Relaxed crystal structures

MgZr2H6 (P-3m1), relaxed in PBE:
{"group": "P-3m1", "cell": {"a": 3.343, "c": 8.451}, "sites": [["Mg", "1a", 0, 0, 0], ["Zr", "2d", "1/3", "2/3", 0.3271], ["H", "2c", 0, 0, 0.2471], ["H", "2d", "1/3", "2/3", 0.0894], ["H", "2d", "1/3", "2/3", 0.5823]]}

MgCoH3 (Pm-3m), relaxed in PBE:
{"group": "Pm-3m", "cell": {"a": 3.296}, "sites": [["Mg", "1a", 0, 0, 0], ["Co", "1b", 0.5, 0.5, 0.5], ["H", "3c", 0, 0.5, 0.5]]}

MgB2H2 (P-3m1), relaxed in PBE:
{"group": "P-3m1", "cell": {"a": 3.26, "c": 3.747}, "sites": [["Mg", "1a", 0, 0, 0], ["B", "2d", "1/3", "2/3", 0.4551], ["H", "2d", "1/3", "2/3", 0.1222]]}

BeB2H2 (P-3m1), relaxed in PBE:
{"group": "P-3m1", "cell": {"a": 3.037, "c": 3.56}, "sites": [["Be", "1a", 0, 0, 0], ["B", "2d", "1/3", "2/3", 0.439], ["H", "2d", "1/3", "2/3", 0.0879]]}

MgTiH6 (R-3m), relaxed in PBE:
{"group": "R-3m", "cell": {"a": 3.196, "c": 16.568}, "sites": [["Mg", "3a", 0, 0, 0], ["Ti", "3b", 0, 0, 0.5], ["H", "6c", 0, 0, 0.1209], ["H", "6c", 0, 0, 0.3793], ["H", "6c", 0, 0, 0.2219]]}

TiH3 (Fm-3m), relaxed in PBE:
{"group": "Fm-3m", "cell": {"a": 4.479}, "sites": [["Ti", "4a", 0, 0, 0], ["H", "4b", 0.5, 0.5, 0.5], ["H", "8c", 0.25, 0.25, 0.25]]}

MgVH4 (R-3m), relaxed in PBE:
{"group": "R-3m", "cell": {"a": 3.14, "c": 15.278}, "sites": [["Mg", "3a", 0, 0, 0], ["V", "3b", 0, 0, 0.5], ["H", "6c", 0, 0, 0.1367], ["H", "6c", 0, 0, 0.3829]]}

MgVH4 (R-3m), no spin, relaxed in PBE:
{"group": "R-3m", "cell": {"a": 3.12, "c": 15.287}, "sites": [["Mg", "3a", 0, 0, 0], ["V", "3b", 0, 0, 0.5], ["H", "6c", 0, 0, 0.1367], ["H", "6c", 0, 0, 0.3831]]}
